Relaxed point defects in InScMgS4 (Imma)

Each is one defect in a periodic cell, named by the atoms that it adds and removes. Nearby atoms may have rearranged, and its site needn't be the most stable one. Unless it was free, the lattice is the bulk crystal's, which may come from another functional.

F in place of one S atom (FIn8Mg8S31Sc8, charge +1), loosely relaxed in r2SCAN+rVV10:
56
Lattice="7.5129 7.583 0 7.5129 -7.583 0 0 0 -10.7797" pbc="T T T"
In 7.53 0.04 -10.768
In 7.529 3.757 -10.777
S 9.245 -1.954 -10.69
S 5.611 -1.775 -10.665
S 5.614 5.567 -10.677
S 9.251 5.746 -10.69
Mg 3.593 1.89 -9.658
Mg 11.298 1.895 -9.382
S 7.487 -3.689 -8.204
S 7.488 7.479 -8.198
S 11.224 -3.741 -8.082
S 3.758 -3.638 -8.056
Sc 1.876 -1.871 -8.08
Sc 9.391 -1.925 -8.081
Sc 5.612 -1.843 -8.057
S 11.269 -0.156 -8.059
S 3.709 -0.055 -8.081
S 7.527 -0.128 -8.14
S 7.526 3.917 -8.145
Sc 5.608 5.629 -8.072
Mg 7.556 -5.686 -6.762
Mg 7.518 1.896 -6.768
S 1.959 -1.877 -5.491
S 5.533 -1.877 -5.481
S 9.474 -1.916 -5.492
S 13.048 -1.917 -5.489
In 3.76 -3.781 -5.403
In 3.716 0.045 -5.413
In 11.276 -0.011 -5.411
In 3.721 3.748 -5.405
S 5.544 1.895 -5.314
S 9.509 1.895 -5.304
S 13.086 1.895 -5.311
S 1.927 1.897 -5.168
Mg 7.515 -1.921 -4.003
Mg 7.512 5.705 -4.003
Sc 5.676 -5.691 -2.748
S 3.812 0.123 -2.742
S 11.329 0.125 -2.742
Sc 5.699 1.893 -2.725
Sc 9.436 1.892 -2.703
S 3.808 3.659 -2.732
S 11.33 3.659 -2.736
S 7.567 0.113 -2.645
S 7.567 3.672 -2.649
S 7.604 -7.44 -2.549
S 7.602 -3.94 -2.549
Sc 2.014 1.888 -2.439
Mg 3.682 -1.895 -1.405
Mg 11.191 -1.9 -1.404
F 2.254 1.866 -0.334
S 5.792 -5.688 -0.089
S 5.724 1.898 -0.12
S 9.346 1.897 -0.097
In 7.269 -3.609 -0.024
In 14.794 -0.18 -0.015

F in place of one S atom (FIn8Mg8S31Sc8, charge -1), relaxed in r2SCAN+rVV10:
56
Lattice="7.5129 7.583 0 7.5129 -7.583 0 0 0 -10.7797" pbc="T T T"
In 7.48 -7.246 -10.655
S 5.793 -2.014 -10.694
S 9.309 -2.029 -10.679
S 1.799 -1.772 -10.669
S 5.789 5.792 -10.686
In 7.5 -4.151 -10.646
Mg 3.731 1.89 -9.629
Mg 11.104 1.893 -9.332
S 7.521 -0.151 -8.161
S 7.523 3.926 -8.158
S 11.257 -3.735 -8.087
Sc 1.868 -1.854 -8.109
Sc 5.626 -1.894 -8.119
Sc 9.382 -1.949 -8.11
S 3.744 -0.066 -8.087
Sc 5.625 5.668 -8.115
S 7.487 -3.701 -8.028
S 3.727 -3.642 -8.022
S 11.243 -0.156 -8.02
S 7.485 7.481 -8.035
Mg 7.501 1.887 -6.803
Mg 7.548 -5.694 -6.612
S 1.953 -1.859 -5.499
S 5.542 -1.886 -5.498
S 9.471 -1.933 -5.488
S 13.061 -1.908 -5.504
In 3.759 0.013 -5.393
In 11.241 -0.025 -5.391
In 3.761 3.777 -5.388
In 11.234 3.812 -5.395
S 5.564 1.895 -5.31
S 9.45 1.889 -5.314
S 13.009 1.897 -5.296
S 2.006 1.9 -5.151
Mg 7.512 -1.961 -3.992
Mg 7.514 5.751 -3.995
S 11.26 0.095 -2.786
S 11.259 3.692 -2.793
Sc 5.63 -5.682 -2.693
S 3.828 0.091 -2.738
S 7.547 0.103 -2.675
Sc 5.675 1.89 -2.703
Sc 9.415 1.896 -2.711
S 3.823 3.685 -2.73
S 7.542 3.685 -2.678
S 7.573 -7.387 -2.601
S 7.581 -3.986 -2.596
Sc 1.989 1.885 -2.42
Mg 3.784 -1.923 -1.325
Mg 11.298 -1.877 -1.325
F 2.632 1.869 -0.422
S 12.823 1.906 -0.202
S 5.795 1.891 -0.123
S 9.246 1.885 -0.118
In 7.53 -0.089 -0.043
In 7.537 3.87 -0.041

F in place of one S atom (FIn8Mg8S31Sc8, charge +1), relaxed in HSE06:
56
Lattice="7.5129 7.583 0 7.5129 -7.583 0 0 0 -10.7797" pbc="T T T"
In 7.534 0.042 -10.768
In 7.534 3.749 -10.773
S 9.236 -1.948 -10.689
S 5.606 -1.754 -10.663
S 5.608 5.547 -10.672
S 9.24 5.741 -10.69
Mg 3.612 1.893 -9.657
Mg 11.299 1.896 -9.385
S 7.49 -3.684 -8.205
S 7.486 7.473 -8.201
S 11.224 -3.736 -8.082
Sc 1.879 -1.872 -8.081
Sc 9.392 -1.923 -8.081
Sc 5.608 -1.844 -8.055
S 11.272 -0.156 -8.054
S 3.711 -0.061 -8.083
S 7.524 -0.131 -8.146
S 7.526 3.92 -8.147
Sc 5.604 5.627 -8.064
S 3.759 -3.64 -8.046
Mg 7.555 -5.687 -6.759
Mg 7.518 1.895 -6.768
S 1.971 -1.88 -5.488
S 5.521 -1.878 -5.475
S 9.485 -1.917 -5.488
S 13.039 -1.92 -5.483
In 3.762 -3.783 -5.402
In 3.715 0.044 -5.419
In 11.278 -0.011 -5.41
In 3.72 3.75 -5.413
S 5.534 1.897 -5.316
S 9.517 1.897 -5.305
S 13.079 1.897 -5.309
S 1.936 1.9 -5.164
Mg 7.516 -1.919 -4.006
Mg 7.516 5.706 -4.006
S 3.815 0.122 -2.753
Sc 5.676 -5.691 -2.745
S 11.324 0.128 -2.746
Sc 5.699 1.892 -2.726
Sc 9.433 1.892 -2.705
S 3.811 3.663 -2.748
S 11.324 3.657 -2.744
S 7.564 0.112 -2.635
S 7.563 3.673 -2.641
S 7.605 -7.438 -2.539
S 7.604 -3.944 -2.545
Sc 2.022 1.89 -2.445
Mg 3.678 -1.894 -1.407
Mg 11.187 -1.901 -1.406
F 2.267 1.882 -0.34
S 5.802 -5.691 -0.09
S 5.739 1.893 -0.123
S 9.343 1.893 -0.1
In 7.258 -3.595 -0.022
In 14.779 -0.197 -0.014

F in place of one S atom (FIn8Mg8S31Sc8, charge -1), relaxed in HSE06:
56
Lattice="7.5129 7.583 0 7.5129 -7.583 0 0 0 -10.7797" pbc="T T T"
S 5.799 -2.005 -10.684
S 9.29 -2.025 -10.676
S 1.78 -1.79 -10.678
S 5.806 5.808 -10.686
In 7.486 -7.227 -10.647
In 7.479 -4.151 -10.65
Mg 3.745 1.893 -9.634
Mg 11.099 1.893 -9.345
S 7.527 -0.147 -8.154
S 11.266 -3.728 -8.087
Sc 9.382 -1.957 -8.118
Sc 5.627 -1.89 -8.117
Sc 1.864 -1.844 -8.121
S 3.755 -0.072 -8.092
S 7.525 3.923 -8.149
Sc 5.627 5.668 -8.116
S 7.48 -3.702 -8.024
S 3.721 -3.644 -8.019
S 11.237 -0.157 -8.023
S 7.476 7.477 -8.017
Mg 7.503 1.887 -6.784
Mg 7.546 -5.695 -6.6
S 1.959 -1.862 -5.508
S 5.54 -1.878 -5.505
S 9.475 -1.938 -5.502
S 13.048 -1.927 -5.508
In 3.728 -3.764 -5.396
In 3.758 0.018 -5.403
In 11.243 -0.031 -5.393
In 3.753 3.768 -5.394
S 5.56 1.897 -5.298
S 9.467 1.893 -5.309
S 13 1.898 -5.287
S 2.008 1.895 -5.141
Mg 7.515 -1.965 -4.003
Mg 7.513 5.748 -4.01
S 3.827 0.08 -2.752
S 11.266 0.087 -2.782
S 11.258 3.697 -2.793
Sc 5.633 -5.686 -2.692
S 7.542 0.095 -2.671
Sc 5.67 1.891 -2.693
Sc 9.415 1.89 -2.704
S 3.828 3.701 -2.748
S 7.544 3.687 -2.675
S 7.578 -7.391 -2.611
S 7.584 -3.99 -2.598
Sc 2.001 1.888 -2.429
Mg 3.782 -1.922 -1.307
Mg 11.296 -1.881 -1.304
F 2.649 1.887 -0.439
S 12.814 1.914 -0.213
S 5.818 1.89 -0.116
S 9.224 1.881 -0.115
In 7.528 -0.094 -0.036
In 7.532 3.872 -0.035

F in place of one S atom (FIn8Mg8S31Sc8, atomic moments summing to 0.6 μB), loosely relaxed in HSE06:
56
Lattice="7.5129 7.583 0 7.5129 -7.583 0 0 0 -10.7797" pbc="T T T"
In 7.536 0.036 -10.771
In 7.532 3.766 -10.778
S 9.25 -1.991 -10.68
S 5.6 -1.762 -10.651
S 5.623 5.576 -10.662
S 9.277 5.702 -10.669
Mg 3.61 1.91 -9.668
Mg 11.29 1.916 -9.393
S 7.485 -3.698 -8.202
S 7.527 -0.137 -8.155
S 7.49 7.458 -8.171
S 11.223 -3.734 -8.072
Sc 1.875 -1.875 -8.086
Sc 9.389 -1.927 -8.085
Sc 5.605 -1.844 -8.054
S 11.267 -0.148 -8.06
S 3.709 -0.046 -8.085
S 7.521 3.902 -8.147
Sc 5.615 5.633 -8.072
S 3.759 -3.637 -8.035
Mg 7.513 1.875 -6.758
Mg 7.547 -5.705 -6.739
S 1.956 -1.867 -5.508
S 5.55 -1.852 -5.495
S 9.472 -1.911 -5.504
S 13.042 -1.914 -5.497
In 3.759 -3.78 -5.402
In 3.717 0.036 -5.418
In 11.273 -0.012 -5.41
In 3.722 3.751 -5.409
S 5.541 1.885 -5.302
S 9.491 1.865 -5.289
S 13.082 1.882 -5.291
S 1.936 1.893 -5.163
Mg 7.519 -1.901 -4.011
Mg 7.515 5.726 -4.022
S 11.327 3.652 -2.761
Sc 5.679 -5.699 -2.737
S 3.811 0.116 -2.743
S 11.322 0.111 -2.744
Sc 5.701 1.894 -2.723
Sc 9.439 1.891 -2.707
S 3.81 3.655 -2.742
S 7.567 3.68 -2.652
S 7.6 -7.422 -2.562
S 7.566 0.117 -2.627
S 7.603 -3.929 -2.541
Sc 2.009 1.887 -2.456
Mg 3.684 -1.919 -1.401
Mg 11.202 -1.914 -1.388
F 2.264 1.884 -0.351
S 5.764 -5.658 -0.112
S 5.728 1.914 -0.136
S 9.34 1.901 -0.108
In 7.24 -3.597 -0.02
In 14.825 -0.158 -0.001
